Relaxed crystal structures

CuGa3As2Te2 (P-4m2), relaxed in r2SCANh:
{"group": "P-4m2", "cell": {"a": 4.107, "c": 11.774}, "sites": [["Cu", "1a", 0, 0, 0], ["Ga", "1d", 0, 0, 0.5], ["Ga", "2f", 0.5, 0.5, 0.2658], ["As", "2g", 0, 0.5, 0.3826], ["Te", "2g", 0, 0.5, 0.8726]]}
